Relaxed structures: amorphous SiO2/HfO2 with an oxide layer of 50% W and 50% Yb

Each slab has the added oxide between SiO2 below and HfO2 above. Learned potentials melted, quenched and relaxed it. DFT then relaxed only its middle, for up to 12 steps.

A slab (Hf24O114Si24W4Yb4), relaxed in r2SCAN:
170
Lattice="10.5 0 0 0 10.5 0 0 0 30" pbc="T T F"
O 10.183 8.895 5.178
O 0.717 1.18 5.401
O 9.416 6.224 5.449
O 10.373 3.712 5.527
O 7.665 4.291 5.799
O 4.187 0.811 5.896
O 5.076 3.48 5.941
Si 9.2 7.764 5.944
Si 0.645 10.102 5.873
O 7.568 8.087 5.998
O 2.205 9.547 6.029
O 2.51 2.918 6.078
Si 9.216 4.729 6.103
Si 0.905 2.618 6.204
O 4.89 8.663 6.351
Si 3.995 2.358 6.47
Si 6.223 4.49 6.547
O 5.842 6.102 6.508
Si 3.746 9.859 6.569
Si 6.169 7.696 6.807
O 10.27 10.38 7.207
O 9.73 7.758 7.479
O 9.373 4.705 7.733
O 0.59 2.769 7.824
O 4.166 2.169 8.09
O 6.368 3.982 8.075
Si 9.988 9.17 8.22
O 3.679 10.112 8.19
O 6.127 0.39 8.371
O 6.428 7.874 8.43
Si 10.389 3.931 8.746
O 0.977 9.071 8.841
Si 4.596 0.791 8.852
O 8.571 9.499 8.897
Si 6.921 9.446 8.981
O 1.087 4.871 9.34
Si 6.106 4.147 9.614
O 9.492 3.534 10.03
O 4.567 4.056 10.12
O 6.699 5.579 10.172
O 4.463 0.977 10.412
O 6.934 2.974 10.367
Si 1.346 8.572 10.383
O 6.65 9.346 10.57
O 0.655 7.075 10.721
Si 1.33 5.607 10.762
O 2.86 8.408 10.817
Si 8.336 3.265 11.115
O 2.913 5.772 11.205
O 0.595 9.674 11.371
Si 4.011 4.622 11.521
O 1.287 1.79 11.668
Si 6.816 5.744 11.785
O 8.801 1.907 11.86
O 0.826 4.53 11.904
Si 6.796 8.937 12.118
O 7.956 4.562 12.171
O 7.088 7.294 12.231
Si 1.264 0.285 12.341
O 3.201 3.433 12.342
O 5.31 5.243 12.33
Yb 4.633 0.994 12.447
Si 1.54 3.183 12.467
O 2.778 10.36 12.651
Yb 3.442 8.35 12.824
O 5.346 9.31 12.771
O 7.914 9.959 12.797
Si 7.972 1.087 13.016
O 6.526 1.734 13.102
O 0.436 0.387 13.763
O 0.908 2.914 13.941
O 8.837 1.716 14.345
O 3.945 6.763 14.305
O 3.878 1.339 14.459
Si 10.495 1.709 14.59
O 2.345 8.729 14.783
O 4.091 3.962 14.977
O 9.61 4.648 14.996
O 6.511 5.425 14.99
Yb 7.701 3.661 15.06
O 10.114 7.317 15.072
W 4.748 5.553 15.351
O 6.091 2.32 15.668
W 4.251 2.043 16.041
W 10.065 5.957 16.142
O 0.101 1.875 16.201
O 2.497 2.597 16.408
W 2.068 8.353 16.482
O 1.394 6.69 16.804
O 4.501 0.594 17.099
Si 1.088 2.806 17.129
O 4.417 5.807 17.085
O 8.567 6.196 17.07
O 7.913 3.67 17.174
O 0.968 9.552 17.223
O 0.522 4.338 17.298
O 7.744 0.154 17.53
O 3.543 8.552 17.484
O 4.748 3.219 17.645
Yb 6.76 1.949 17.662
O 1.362 2.51 18.716
Hf 8.019 4.876 18.8
Hf 4.612 4.635 19.003
O 6.229 5.909 19.01
O 6.22 8.689 19.043
Hf 4.484 9.785 18.965
O 9.517 8.668 19.122
O 2.626 0.16 19.231
O 9.703 0.677 19.203
O 9.819 5.925 19.155
O 5.937 0.72 19.28
O 2.653 5.374 19.27
Hf 0.7 9.858 19.276
Hf 7.892 9.922 19.281
Hf 0.744 4.492 19.532
O 6.605 3.416 19.554
O 9.32 3.539 19.683
O 4.094 3.07 20.325
O 4.126 8.269 20.31
O 1.156 8.22 20.354
Hf 2.553 1.757 20.574
Hf 6.187 7.257 20.556
Hf 9.578 7.269 20.629
Hf 9.767 1.929 20.707
Hf 5.852 2.001 20.748
Hf 2.694 6.898 20.675
O 7.85 8.405 20.949
O 7.857 0.948 21.027
O 1.016 3.106 21.029
O 7.917 5.883 20.987
O 0.859 0.517 21.107
O 4.502 5.833 21.082
O 4.301 0.63 21.157
O 0.866 5.827 21.155
O 2.63 1.773 22.75
O 2.628 7.022 22.748
O 6.133 7.019 22.746
O 9.64 7.025 22.749
O 6.129 1.77 22.75
O 9.636 1.775 22.752
O 2.627 4.495 22.947
O 6.129 4.493 22.943
O 9.63 4.496 22.943
O 2.631 9.746 22.95
O 6.13 9.743 22.944
O 9.632 9.745 22.948
Hf 0.881 0.361 23.236
Hf 4.38 0.359 23.235
Hf 7.88 0.357 23.235
Hf 0.879 5.612 23.233
Hf 4.377 5.607 23.229
Hf 7.878 5.608 23.231
Hf 2.626 3.022 24.335
Hf 6.127 3.021 24.335
Hf 9.63 3.024 24.335
Hf 2.631 8.271 24.335
Hf 6.13 8.269 24.333
Hf 9.633 8.273 24.337
O 0.88 1.731 24.708
O 4.378 1.726 24.708
O 7.876 1.726 24.706
O 0.88 6.979 24.709
O 4.381 6.974 24.702
O 7.881 6.976 24.702
O 0.876 4.173 24.762
O 4.378 4.167 24.756
O 7.878 4.168 24.758
O 0.882 9.421 24.765
O 4.382 9.416 24.76
O 7.878 9.418 24.761

A slab (Hf24O114Si24W4Yb4), relaxed in r2SCAN:
170
Lattice="10.5 0 0 0 10.5 0 0 0 30" pbc="T T F"
O 1.71 0.561 5.279
O 2.025 3.406 5.406
O 8.828 3.955 5.717
O 2.77 6.049 5.669
O 9.518 6.581 5.659
O 4.935 7.755 5.782
O 2.35 8.626 5.787
O 10.242 9.147 5.753
Si 1.447 2 6
O 10.325 1.927 6.122
Si 1.227 9.735 6.122
O 7.623 1.511 6.227
Si 3.375 7.465 6.237
O 7.717 8.217 6.333
Si 2.111 4.739 6.383
Si 9.323 7.994 6.441
Si 8.882 2.516 6.494
Si 9.522 5.212 6.501
Si 6.15 8.318 6.753
O 5.924 9.937 6.846
O 0.576 4.932 6.881
Si 6.875 0.625 7.394
O 2.175 1.933 7.457
O 3.033 4.495 7.678
O 1.116 10.161 7.712
O 8.635 5.38 7.869
O 3.365 7.484 7.862
O 9.944 7.774 7.947
O 8.842 2.826 8.092
O 5.944 7.46 8.133
O 8.086 10.448 8.239
O 5.98 1.523 8.386
Si 1.67 0.915 8.609
Si 8.258 4.146 8.844
Si 4.543 7.228 8.952
O 6.67 3.954 9.067
Si 3.327 4.515 9.273
Si 5.72 2.721 9.445
O 2.834 0.16 9.541
O 4.188 3.154 9.515
O 4.355 5.779 9.584
Si 9.956 7.855 9.565
O 0.677 1.542 9.675
Si 8.262 10.376 9.842
O 4.391 8.475 9.968
O 9.246 9.18 10.062
O 2.054 4.557 10.22
O 9.063 6.713 10.213
O 8.889 4.236 10.335
O 0.868 7.966 10.409
O 8.882 1.123 10.648
Si 3.613 9.725 10.598
O 6.846 10.1 10.558
O 6.156 2.17 10.904
Si 10.441 1.233 11.116
Si 8.814 5.558 11.3
O 4.57 0.154 11.505
Si 6.088 0.677 11.474
O 0.458 10.303 11.736
Si 1.114 8.836 11.785
O 7.305 5.796 11.877
O 2.744 9.069 11.861
Yb 1.114 4.186 12.01
O 0.17 2.391 12.148
O 4.76 4.898 12.133
O 9.952 5.47 12.41
Si 5.871 6.051 12.518
O 5.299 7.539 12.545
O 6.603 0.7 13.015
O 2.811 2.956 13.036
O 0.826 8.046 13.172
O 2.448 5.501 13.424
W 3.841 4.218 13.658
O 5.367 2.944 13.895
Yb 4.225 8.568 13.958
O 5.854 5.622 14.134
O 4.296 0.22 14.323
O 8.186 3.365 14.277
W 5.697 1.274 14.565
Hf 1.198 6.761 14.589
O 0.261 4.919 14.957
O 8.133 5.969 15.321
O 2.978 7.41 15.275
W 9.092 4.309 15.393
Si 6.539 6.306 15.43
O 3.764 4.281 15.494
O 6.026 7.868 15.47
O 6.895 0.395 15.615
O 10.161 2.431 15.812
O 0.12 7.438 16.123
O 4.969 2.03 16.292
O 2.068 0.972 16.74
O 5.855 5.616 16.725
O 4.444 9.415 16.737
O 8.474 8.902 16.858
Hf 6.592 9.403 17.015
O 8.578 4.017 17.118
W 0.461 1.645 17.186
Yb 4.172 7.258 17.207
Hf 4.787 3.891 17.296
Si 9.602 7.849 17.298
Hf 4.052 0.649 17.589
O 9.923 0.511 18.139
O 3.574 5.272 18.114
O 8.851 6.628 18.106
O 6.025 0.414 18.305
O 6.058 7.883 18.315
O 0.693 2.895 18.417
O 3.77 2.563 18.476
O 10.453 8.419 18.605
O 6.282 3.785 18.725
Hf 8.067 4.856 18.903
O 3.031 7.61 19.034
O 3.008 0.141 19.28
O 10.094 5.115 19.599
Yb 6.67 1.896 19.914
O 8.559 3.192 19.888
Hf 3.031 5.715 19.965
Hf 9.871 10.154 20.048
Hf 9.941 7.101 20.092
Hf 2.955 2.044 20.214
O 8.426 8.711 20.211
O 2.073 3.908 20.329
Hf 6.445 7.901 20.276
Hf 10.488 3.336 20.4
Hf 2.957 8.969 20.452
O 7.991 6.228 20.602
O 8.379 0.826 20.727
O 0.999 1.411 20.657
O 4.819 6.247 20.702
O 4.942 9.064 20.68
O 4.758 1.483 20.797
O 1.324 6.5 20.762
O 0.968 9.219 20.757
O 3.003 2.407 22.339
O 6.503 2.414 22.344
O 9.997 2.411 22.333
O 3.012 7.655 22.334
O 6.518 7.662 22.338
O 10.002 7.657 22.329
O 3.008 5.128 22.535
O 6.507 5.135 22.541
O 10.007 5.129 22.531
O 3.01 10.38 22.526
O 6.508 10.384 22.534
O 10.005 10.383 22.523
Hf 1.256 0.995 22.812
Hf 4.758 0.998 22.825
Hf 8.256 1.002 22.818
Hf 1.257 6.242 22.816
Hf 4.758 6.246 22.823
Hf 8.26 6.25 22.82
Hf 3.004 3.657 23.927
Hf 6.505 3.664 23.931
Hf 10.003 3.658 23.922
Hf 3.009 8.909 23.917
Hf 6.513 8.912 23.923
Hf 10.008 8.911 23.913
O 1.248 2.361 24.288
O 4.751 2.364 24.3
O 8.256 2.369 24.296
O 1.258 7.614 24.282
O 4.763 7.615 24.293
O 8.268 7.618 24.295
O 1.259 10.056 24.337
O 4.758 10.056 24.347
O 8.261 10.062 24.345
O 1.255 4.805 24.35
O 4.752 4.808 24.355
O 8.257 4.812 24.352

A slab (Hf24O114Si24W4Yb4), relaxed in r2SCAN:
170
Lattice="10.5 0 0 0 10.5 0 0 0 30" pbc="T T F"
O 8.546 9.016 5.148
O 9.991 1.163 5.345
O 8.214 6.169 5.378
O 1.482 3.083 5.773
O 9.409 3.753 5.791
Si 7.879 7.685 5.911
Si 9.007 10.452 5.899
O 6.736 4.058 5.974
O 7.59 0.715 6.116
Si 10.462 2.546 6.134
O 2.165 5.665 6.057
O 6.249 7.796 6.067
Si 8.198 4.75 6.221
O 4.088 3.887 6.394
O 3.49 7.952 6.36
Si 2.477 4.132 6.541
O 5.176 10.099 6.583
Si 4.969 8.501 6.805
Si 5.566 3.624 7.022
Si 2.273 7.023 6.955
O 0.841 7.789 7.004
Si 6.334 0.602 7.135
O 9.816 9.944 7.225
O 5.664 2.043 7.335
O 8.616 7.689 7.349
O 10.492 2.224 7.717
Si 10.016 8.405 7.725
O 8.33 4.993 7.837
O 2.137 4.033 8.126
O 5.89 4.426 8.421
O 4.992 8.235 8.394
O 6.987 0.029 8.5
O 2.608 6.528 8.48
Si 7.31 4.896 9.101
Si 2.843 5.127 9.231
Si 0.194 1.915 9.276
O 10.221 8.489 9.304
O 6.734 6.41 9.6
Si 5.177 7.009 9.563
O 9.689 0.696 9.656
O 4.343 5.59 9.654
O 1.621 1.367 9.846
O 10.371 3.313 10.026
Si 6.934 0.085 10.175
Si 9.586 9.679 10.188
O 7.902 3.998 10.283
O 8.042 9.406 10.532
O 2.267 4.66 10.657
O 5.463 10.158 10.678
O 4.482 7.809 10.811
O 7.31 1.348 11.091
Si 9.327 3.915 11.096
Si 2.272 1.124 11.324
O 2.979 10.168 11.362
Si 4.363 9.289 11.452
O 0.058 9.567 11.488
O 3.309 2.36 11.571
O 9.482 5.285 11.87
Si 2.849 3.886 11.957
O 9.514 2.773 12.344
O 1.18 1.286 12.57
O 4.141 4.599 12.613
O 6.692 7.231 12.634
O 1.561 3.8 12.948
Yb 7.793 1.595 13.105
O 4.569 9.036 13.06
O 6.792 3.989 13.23
Si 0.463 2.632 13.263
O 9.428 7.76 13.32
W 10.337 9.257 13.269
Yb 8.207 5.82 13.426
O 7.01 10.035 13.465
Si 5.301 4.376 13.734
O 9.44 0.179 13.867
W 6.375 8.44 13.899
O 1.475 8.928 13.855
O 10.454 2.722 14.749
O 4.671 3.168 14.698
O 5.366 5.656 14.716
Yb 3.22 9.06 15.022
O 7.595 7.686 15.101
O 6.95 1.827 15.165
O 4.648 0.327 15.329
O 5.158 8.214 15.309
O 8.884 5.22 15.392
W 5.316 1.854 15.838
O 2.938 7.212 16.207
O 2.221 10.324 16.273
Hf 4.891 6.512 16.43
O 10.283 7.79 16.416
Yb 10.131 3.713 16.671
O 1.608 4.644 16.688
Hf 8.618 6.676 16.669
O 3.184 2.323 16.78
Si 2.1 1.063 17.203
Hf 1.205 6.703 17.229
O 0.717 1.883 17.292
O 4.13 4.825 17.348
O 6.644 5.898 17.346
Si 2.844 3.857 17.414
O 5.678 1.913 17.618
O 9.938 5.684 17.755
O 5.468 8.274 17.831
O 2.282 0.611 18.809
O 9.92 3.363 18.94
O 2.362 3.473 18.927
O 2.024 7.159 18.938
O 9.682 0.331 19.056
O 7.39 3.667 19.196
O 7.572 7.36 19.164
O 6.819 10.409 19.236
Hf 6.315 5.425 19.322
Hf 0.436 1.768 19.402
W 6.092 8.721 19.443
Hf 6.052 2.17 19.599
O 5.001 3.971 19.929
O 4.995 6.831 19.979
O 4.46 9.261 20.187
O 4.391 1.635 20.568
Hf 3.066 7.202 20.573
Hf 3.038 0.127 20.662
Hf 8.636 0.076 20.673
Hf 3.228 3.513 20.71
Hf 8.87 3.755 20.657
O 9.864 5.464 20.825
Hf 8.82 7.133 20.832
O 9.661 8.87 20.901
O 7.209 1.789 21.142
O 1.896 1.872 21.112
O 9.734 1.89 21.064
O 2.463 5.353 21.124
O 7.3 5.442 21.107
O 7.071 8.762 21.184
O 2.094 8.899 21.191
O 3.157 0.112 22.802
O 8.409 0.114 22.811
O 3.156 3.616 22.804
O 8.406 3.617 22.811
O 3.158 7.115 22.803
O 8.409 7.113 22.81
O 0.629 0.119 23.002
O 5.881 0.121 23.002
O 0.628 3.619 22.999
O 5.88 3.62 23.003
O 0.63 7.118 23.001
O 5.882 7.12 23.004
Hf 1.744 1.87 23.287
Hf 6.995 1.87 23.294
Hf 1.744 5.369 23.287
Hf 6.996 5.37 23.296
Hf 1.746 8.869 23.288
Hf 6.997 8.87 23.295
Hf 4.408 0.118 24.388
Hf 9.661 0.118 24.394
Hf 4.409 3.619 24.388
Hf 9.661 3.618 24.393
Hf 4.409 7.119 24.389
Hf 9.661 7.118 24.393
O 0.307 1.87 24.815
O 3.114 1.867 24.758
O 5.555 1.869 24.816
O 8.365 1.87 24.767
O 0.309 5.368 24.814
O 3.116 5.37 24.759
O 5.555 5.369 24.816
O 8.366 5.37 24.77
O 0.307 8.87 24.814
O 3.115 8.867 24.761
O 5.555 8.871 24.815
O 8.367 8.866 24.768

A slab (Hf24O114Si24W4Yb4), relaxed in r2SCAN:
170
Lattice="10.5 0 0 0 10.5 0 0 0 30" pbc="T T F"
O 1.194 2.421 5.215
O 9.444 0.815 5.574
O 3.773 2.955 5.64
O 1.853 4.984 5.597
O 1.628 7.661 5.692
O 5.391 8.342 5.849
Si 2.246 3.444 5.932
O 3.962 6.274 5.919
O 7.312 9.922 5.873
O 5.031 0.62 5.989
Si 0.433 1.247 6.036
O 1.341 10.381 5.993
O 9.752 8.802 6.163
Si 2.404 6.354 6.287
O 6.418 5.698 6.42
Si 0.856 8.887 6.431
Si 8.786 10.09 6.426
Si 4.861 2.137 6.547
Si 5.823 9.786 6.462
O 6.269 3.005 6.559
Si 5.295 6.881 6.562
Si 6.443 4.4 7.412
O 0.125 1.775 7.54
O 2.088 3.343 7.531
O 2.34 6.485 7.917
O 1.108 8.76 8.028
O 8.699 10.322 8.041
O 4.353 1.982 8.098
O 5.719 9.681 8.091
O 5.27 7.155 8.164
O 5.158 4.375 8.407
O 7.704 4.504 8.443
Si 0.986 2.712 8.52
Si 1.553 7.498 8.93
Si 5.941 8.342 9.02
O 0.121 3.906 9.167
Si 4.631 3.088 9.254
O 7.531 8.302 9.3
O 0.34 6.605 9.503
Si 8.314 9.732 9.484
O 1.574 1.77 9.665
O 3.447 3.725 10.129
Si 7.925 4.294 10.093
O 8.198 2.672 10.221
Si 0.188 5.156 10.195
O 2.366 8.087 10.175
O 7.316 0.222 10.317
O 5.584 2.273 10.29
O 9.64 9.477 10.343
O 5.17 8.382 10.435
O 9.175 5.123 10.743
Si 7.025 1.729 10.815
O 6.735 4.607 11.141
Si 1.617 1.324 11.205
O 1.444 4.953 11.236
O 2.583 0.031 11.251
Si 2.718 3.976 11.544
Si 2.212 8.98 11.515
O 0.172 0.914 11.785
Si 10.025 9.912 11.866
Si 4.883 8.062 11.958
O 2.22 2.534 12.081
O 0.764 8.891 12.223
O 6.925 1.876 12.461
O 5.018 6.532 12.491
O 3.388 8.428 12.462
O 3.78 4.497 12.674
O 8.783 9.945 12.832
O 5.893 8.916 12.915
Yb 6.22 3.934 13.025
Si 4.117 5.901 13.746
O 0.475 3.996 13.832
Yb 7.579 0.475 14.078
O 2.564 6.016 14.315
Si 5.924 8.341 14.443
O 7.946 4.415 14.583
O 7.298 7.478 14.623
O 5.104 5.012 14.728
O 4.664 7.382 14.857
W 1.656 4.475 14.973
O 6.149 2.522 15.079
O 2.88 3.142 15.102
O 6.097 9.73 15.257
O 8.708 1.788 15.499
O 8.861 9.554 15.48
W 7.663 3.276 15.899
O 9.973 6.965 15.869
W 8.488 7.791 16.085
O 4.358 1.085 16.331
Hf 4.367 3.005 16.468
O 0.81 4.49 16.53
Hf 5.204 6.167 16.673
O 1.153 0.866 16.784
O 6.084 4.203 16.962
O 3.569 5.075 17.091
O 7.363 6.58 17.095
Yb 9.255 0.284 17.162
Hf 5.336 10.122 17.168
O 5.355 8.104 17.338
O 7.062 0.814 17.431
O 8.36 3.671 17.553
O 8.427 8.751 17.762
O 3.126 2.579 18.121
W 2.018 0.948 18.317
O 3.531 10.233 18.353
Yb 1.772 4.513 18.49
O 5.548 6.035 18.839
O 5.608 2.646 18.949
O 0.564 6.147 18.892
O 0.809 2.435 18.977
Hf 6.906 4.378 19.019
O 0.902 10.136 19.014
Hf 7.049 7.7 19.071
O 5.999 9.788 19.199
O 8.914 0.567 19.416
Hf 6.994 1.173 19.438
O 8.071 5.885 19.625
O 8.009 2.924 20.039
O 3.244 4.571 20.172
O 8.658 8.238 20.22
O 3.429 8.01 20.276
O 3.165 1.075 20.394
Hf 9.925 6.382 20.374
Hf 4.272 9.795 20.39
Hf 9.948 2.617 20.47
Hf 4.251 2.814 20.467
Hf 4.386 6.302 20.525
Hf 10.074 9.639 20.505
O 0.185 4.43 20.905
O 5.744 4.426 20.915
O 5.916 7.752 20.875
O 5.715 1.021 21.005
O 0.57 7.979 21.019
O 0.333 0.964 21.113
O 4.532 2.714 22.595
O 9.782 2.715 22.594
O 4.531 6.217 22.594
O 9.781 6.217 22.593
O 4.531 9.714 22.593
O 9.781 9.717 22.592
O 1.81 2.708 22.79
O 7.06 2.709 22.791
O 1.81 6.207 22.789
O 7.06 6.207 22.792
O 1.81 9.708 22.789
O 7.06 9.708 22.789
Hf 0.696 0.958 23.078
Hf 5.947 0.957 23.077
Hf 0.697 4.458 23.078
Hf 5.947 4.459 23.079
Hf 0.697 7.958 23.076
Hf 5.947 7.958 23.078
Hf 3.283 2.707 24.18
Hf 8.534 2.708 24.179
Hf 3.282 6.207 24.179
Hf 8.533 6.208 24.178
Hf 3.283 9.706 24.178
Hf 8.533 9.708 24.178
O 4.578 0.96 24.55
O 9.829 4.463 24.548
O 9.829 7.963 24.549
O 2.138 0.957 24.604
O 7.388 0.958 24.602
O 9.829 0.963 24.551
O 2.137 4.457 24.604
O 4.578 4.462 24.551
O 7.388 4.458 24.606
O 2.137 7.957 24.602
O 4.578 7.962 24.551
O 7.388 7.958 24.603

A slab (Hf24O114Si24W4Yb4), relaxed in r2SCAN:
170
Lattice="10.5 0 0 0 10.5 0 0 0 30" pbc="T T F"
O 4.05 3.231 5.302
O 6.595 4.036 5.375
O 1.349 4.02 5.555
O 7.47 6.649 5.565
O 6.12 1.372 5.712
O 5.039 7.69 5.72
O 3.249 5.728 5.785
Si 5.555 2.891 5.887
O 6.96 9.418 5.922
Si 2.902 4.169 6.035
O 9.084 4.483 5.973
Si 7.578 5.099 6.139
Si 6.583 7.89 6.201
O 8.576 0.774 6.393
Si 0.034 3.964 6.539
Si 3.808 7.034 6.549
Si 7.029 0.372 6.648
O 2.605 8.134 6.659
O 0.008 2.388 6.927
O 0.534 10.145 6.891
Si 9.966 0.881 7.203
O 5.448 2.96 7.493
Si 1.488 8.949 7.545
O 2.979 3.756 7.626
O 0.316 5.029 7.73
O 6.995 5.216 7.674
O 6.71 7.757 7.826
O 4.504 6.445 7.923
O 0.514 7.755 8.101
O 6.599 0.377 8.272
Si 6.077 6.374 8.393
Si 4.164 3.02 8.45
O 2.411 9.719 8.63
O 9.461 0.794 8.733
Si 0.559 6.25 8.741
O 3.743 1.508 8.858
O 2.158 6.109 9.078
Si 5.424 0.878 9.352
O 4.188 4.109 9.686
O 6.119 2.177 10.018
O 6.252 6.285 9.96
Si 2.996 5.146 10.08
O 10.268 5.679 10.063
Si 9.825 1.25 10.219
O 10.414 2.78 10.18
Si 1.983 10.017 10.246
O 0.427 0.035 10.529
O 5.354 10.285 10.546
Si 0.252 4.241 10.78
O 1.863 4.283 10.859
O 2.454 8.583 10.943
O 8.456 1.411 11.11
O 3.702 6.191 11.094
O 2.743 0.625 11.164
Si 7.139 2.431 11.267
O 7.451 3.977 11.401
Si 3.507 7.649 11.75
Yb 6.429 5.692 11.876
O 5.066 8.152 11.881
Si 5.464 9.737 12.085
O 10.084 4.403 12.251
O 6.231 2.035 12.599
Si 2.775 0.454 12.792
O 8.339 6.375 12.841
O 6.918 9.819 12.794
O 4.264 10.313 13.037
O 1.532 9.974 13.238
O 3.032 7.408 13.28
O 4.743 5.331 13.393
W 9.975 5.888 13.383
O 0.257 7.584 13.439
O 1.538 5.286 13.549
O 2.597 1.849 13.563
O 9.398 9.695 13.861
Si 0.404 9.123 14.04
Si 7.866 10.149 14.122
Si 6.592 2.199 14.168
W 3.17 5.721 14.179
O 7.984 1.301 14.306
O 7.092 3.646 14.683
O 0.405 2.574 15.038
O 9.691 5.206 14.955
O 3.212 3.941 15.162
O 5.504 1.779 15.299
W 2.151 2.438 15.374
O 7.122 9.622 15.428
O 0.863 9.066 15.587
Yb 8.914 3.247 15.792
O 3.113 6.545 15.779
O 2.879 0.753 15.872
O 4.191 8.894 16.072
O 5.425 5.843 16.382
Yb 5.612 0.02 16.601
Yb 5.968 3.662 16.738
Hf 2.276 9.603 16.833
O 7.901 4.77 16.896
W 4.607 7.283 17.025
O 7.595 2.159 17.135
O 1.909 2.652 17.176
O 6.118 8.157 17.62
O 2.71 7.895 17.849
O 4.565 2.764 18.214
O 1.378 0.044 18.34
O 4.04 0.052 18.434
O 9.299 7.088 18.483
O 6.69 10.485 18.536
O 9.67 3.437 18.745
Hf 8.322 5.057 18.733
O 9.114 10.34 18.697
Hf 2.693 1.711 18.813
O 4.409 6.53 18.759
Hf 7.834 8.673 18.919
Hf 7.93 1.635 19.056
O 6.753 3.913 19.217
O 2.48 3.564 19.649
O 7.245 6.591 19.6
Hf 2.61 7.247 19.706
O 1.289 5.795 19.956
Hf 4.973 3.335 20.095
O 1.127 8.499 20.131
Hf 0.077 10.436 20.075
Hf 5.241 10.486 20.085
O 1.128 1.637 20.226
Hf 0.572 3.615 20.235
O 6.351 1.682 20.317
Hf 10.178 7.002 20.259
Hf 5.551 6.96 20.394
O 6.437 8.828 20.388
O 9.162 1.489 20.692
O 3.9 1.561 20.661
O 9.374 5.146 20.692
O 3.953 8.449 20.676
O 9.104 8.706 20.68
O 4.374 5.229 20.785
O 10.454 3.397 22.347
O 5.202 6.894 22.346
O 10.452 6.895 22.34
O 10.456 10.4 22.345
O 5.205 3.396 22.352
O 5.207 10.399 22.351
O 2.675 3.397 22.546
O 7.924 3.394 22.544
O 2.671 6.897 22.535
O 7.922 6.896 22.534
O 2.677 10.399 22.545
O 7.924 10.395 22.542
Hf 3.791 1.649 22.836
Hf 9.04 1.646 22.829
Hf 3.788 5.148 22.83
Hf 9.038 5.146 22.823
Hf 3.788 8.646 22.827
Hf 9.038 8.645 22.822
Hf 1.2 3.397 23.935
Hf 6.452 3.395 23.937
Hf 1.199 6.896 23.927
Hf 6.452 6.894 23.93
Hf 1.202 10.395 23.933
Hf 6.453 10.393 23.936
O 5.154 1.649 24.316
O 10.403 1.648 24.307
O 5.153 5.149 24.307
O 10.401 5.151 24.303
O 5.154 8.644 24.302
O 10.403 8.647 24.297
O 2.345 1.647 24.359
O 7.597 1.643 24.356
O 2.344 5.149 24.353
O 7.596 5.147 24.351
O 2.346 8.643 24.352
O 7.598 8.642 24.352
